Relaxed surfaces of NiPdSi2 (Pmc21)

Miller indices refer to the conventional cell with roughly a = 3.4 Å, b = 5.9 Å, c = 5.4 Å. A slab's termination, or an adsorbate's site, needn't be the most stable one. Unless it was free, the lattice is the bulk crystal's, which may come from another functional.

A (110) slab with N added as an adsorbate (1 N, 6 Ni, 6 Pd and 12 Si atoms), relaxed in RPBE with the first 14 atoms held:
25
Lattice="5.4535 0 0 0 6.8816 0 0 0 22.2599" pbc="T T F"
Si 4.49 3.073 6.119
Si 3.623 6.746 6.16
Pd 2.703 4.545 6.834
Ni 5.403 1.134 6.979
Pd 5.382 5.279 7.116
Ni 2.789 1.783 7.173
Si 0.968 3.097 7.75
Si 1.707 6.741 7.881
Si 4.402 1.639 8.947
Si 3.663 5.287 8.977
Ni 5.439 6.596 9.743
Pd 2.654 3.11 9.752
Ni 2.712 0.285 10.017
Pd 5.381 3.772 10.008
Si 0.909 1.596 10.808
Si 1.687 5.23 10.774
Si 4.469 0.185 11.907
Si 3.692 3.766 12.006
Ni 0.023 5.083 12.55
Pd 2.629 1.619 12.741
Ni 2.731 5.771 12.691
Pd 5.395 2.302 13.035
Si 1.695 3.832 13.598
Si 0.934 0.067 13.745
N 1.409 5.382 14.362

A (110) slab with O2H added as an adsorbate (1 H, 12 Ni, 2 O, 12 Pd and 24 Si atoms), relaxed in RPBE with the first 24 atoms held:
51
Lattice="5.4535 6.8816 0 -5.4535 6.8816 0 0 0 22.2599" pbc="T T F"
Si -0.963 3.073 6.119
Si -0.963 9.954 6.119
Si -1.831 6.746 6.16
Si 3.623 6.746 6.16
Pd -2.75 4.545 6.834
Pd 2.703 4.545 6.834
Ni -0.05 1.134 6.979
Ni -0.05 8.015 6.979
Pd -0.071 5.279 7.116
Pd -0.071 12.16 7.116
Ni -2.664 8.665 7.173
Ni 2.789 8.665 7.173
Si 0.968 3.097 7.75
Si 0.968 9.979 7.75
Si -3.746 6.741 7.881
Si 1.707 6.741 7.881
Si -1.051 1.639 8.947
Si -1.051 8.521 8.947
Si -1.79 5.287 8.977
Si 3.663 5.287 8.977
Ni -0.015 6.596 9.743
Ni -0.015 13.478 9.743
Pd -2.8 9.992 9.752
Pd 2.654 9.992 9.752
Pd -0.07 3.776 10
Ni -2.735 7.164 10.016
Ni 2.707 7.167 10.014
Pd -0.077 10.647 10.007
Si 0.94 1.606 10.744
Si -3.776 5.23 10.799
Si 1.675 5.248 10.819
Si 0.939 8.471 10.786
Si -1.031 7.017 11.888
Si 4.432 7.012 11.891
Si -1.766 3.775 11.997
Si -1.755 10.661 12.015
Ni 0.052 5.084 12.577
Ni 0.072 11.977 12.583
Pd -2.812 8.484 12.676
Pd 2.656 8.472 12.657
Ni -2.789 5.733 12.775
Ni 2.682 5.739 12.792
Pd -0.015 2.307 12.88
Pd -0.028 9.204 12.923
Si 1.763 3.798 13.618
Si 0.897 6.996 13.595
Si 1.759 10.681 13.607
Si -4.525 7.005 13.656
O -4.819 6.8 15.327
O 0.152 1.183 15.964
H 4.758 7.734 16.324

A (110) slab (6 Ni, 6 Pd and 12 Si atoms), relaxed in r2SCAN:
24
Lattice="5.3755 0 0 0 6.7819 0 0 0 22.1588" pbc="T T F"
Si 4.423 3.035 7.365
Si 3.569 6.665 7.404
Pd 2.665 4.492 8.074
Ni 5.32 1.13 8.215
Ni 2.755 1.767 8.415
Pd 5.304 5.215 8.353
Si 0.955 3.057 8.969
Si 1.68 6.657 9.104
Si 4.344 1.612 10.158
Si 3.612 5.215 10.187
Pd 2.618 3.066 10.953
Ni 5.359 6.5 10.95
Ni 2.671 0.282 11.208
Pd 5.306 3.716 11.206
Si 0.924 1.567 11.971
Si 1.656 5.17 12.001
Si 4.368 0.124 13.055
Si 3.643 3.725 13.19
Ni 0.067 5.015 13.743
Pd 2.616 1.567 13.806
Ni 2.633 5.652 13.944
Pd 5.353 2.29 14.085
Si 0.881 0.117 14.755
Si 1.735 3.747 14.794

A (110) slab with H2O added as an adsorbate (2 H, 12 Ni, 1 O, 12 Pd and 24 Si atoms), relaxed in r2SCAN with the first 24 atoms held:
51
Lattice="5.3755 6.7819 0 -5.3755 6.7819 0 0 0 22.1588" pbc="T T F"
Si -0.953 3.035 6.115
Si -0.953 9.816 6.115
Si -1.807 6.665 6.154
Si 3.569 6.665 6.154
Pd -2.711 4.492 6.824
Pd 2.665 4.492 6.824
Ni -0.055 1.13 6.965
Ni -0.055 7.912 6.965
Pd -0.072 5.215 7.103
Pd -0.072 11.997 7.103
Ni -2.62 8.549 7.165
Ni 2.755 8.549 7.165
Si 0.955 3.057 7.719
Si 0.955 9.839 7.719
Si -3.695 6.657 7.854
Si 1.68 6.657 7.854
Si -1.032 1.612 8.908
Si -1.764 5.215 8.937
Si 3.612 5.215 8.937
Si -1.032 8.394 8.908
Ni -0.017 6.5 9.7
Pd -2.757 9.848 9.703
Pd 2.618 9.848 9.703
Ni -0.017 13.282 9.7
Pd -0.07 3.714 9.96
Ni -2.697 7.059 9.971
Ni 2.666 7.063 9.96
Pd -0.074 10.488 9.954
Si 0.935 1.579 10.681
Si -3.707 5.154 10.737
Si 0.93 8.348 10.732
Si 1.65 5.173 10.766
Si -1.017 6.911 11.816
Si 4.341 6.906 11.797
Si -1.757 3.717 11.947
Si -1.761 10.485 11.949
Ni 0.049 11.783 12.437
Ni 0.048 5.009 12.481
Pd 2.617 8.345 12.597
Pd -2.765 8.354 12.626
Ni -2.745 5.643 12.698
Ni 2.637 5.644 12.712
Pd -0.012 2.292 12.792
Pd -0.028 9.065 12.831
Si -4.489 6.874 13.406
Si 0.883 6.876 13.521
Si 1.719 3.772 13.59
Si 1.706 10.544 13.559
H 4.738 6.001 15.056
H -0.559 0.762 15.241
O -0.008 13.525 15.16

A (110) slab with NH3 added as an adsorbate (3 H, 1 N, 12 Ni, 12 Pd and 24 Si atoms), relaxed in r2SCAN with the first 24 atoms held:
52
Lattice="5.3755 6.7819 0 -5.3755 6.7819 0 0 0 22.1588" pbc="T T F"
Si -0.953 3.035 6.115
Si -0.953 9.816 6.115
Si -1.807 6.665 6.154
Si 3.569 6.665 6.154
Pd -2.711 4.492 6.824
Pd 2.665 4.492 6.824
Ni -0.055 1.13 6.965
Ni -0.055 7.912 6.965
Pd -0.072 5.215 7.103
Pd -0.072 11.997 7.103
Ni -2.62 8.549 7.165
Ni 2.755 8.549 7.165
Si 0.955 3.057 7.719
Si 0.955 9.839 7.719
Si -3.695 6.657 7.854
Si 1.68 6.657 7.854
Si -1.032 1.612 8.908
Si -1.764 5.215 8.937
Si 3.612 5.215 8.937
Si -1.032 8.394 8.908
Ni -0.017 6.5 9.7
Pd -2.757 9.848 9.703
Pd 2.618 9.848 9.703
Ni -0.017 13.282 9.7
Pd -0.074 3.705 9.95
Ni -2.712 7.062 9.959
Ni 2.682 7.059 9.965
Pd -0.071 10.495 9.957
Si 0.93 1.569 10.735
Si 1.671 5.154 10.735
Si 0.937 8.361 10.678
Si -3.729 5.172 10.763
Si -1.032 6.906 11.814
Si 4.362 6.918 11.817
Si -1.768 10.498 11.95
Si -1.764 3.707 11.953
Ni 0.051 4.999 12.417
Ni 0.042 11.791 12.475
Pd -2.762 8.347 12.596
Pd 2.609 8.358 12.619
Ni -2.749 5.647 12.705
Ni 2.641 5.648 12.691
Pd -0.027 2.287 12.833
Pd -0.015 9.074 12.773
Si 0.895 6.864 13.414
Si -4.496 6.876 13.527
Si 1.7 3.779 13.577
Si 1.71 10.551 13.589
H -0.862 6.783 15.127
N 0.157 6.752 15.214
H 0.419 5.862 15.638
H 0.46 7.52 15.808
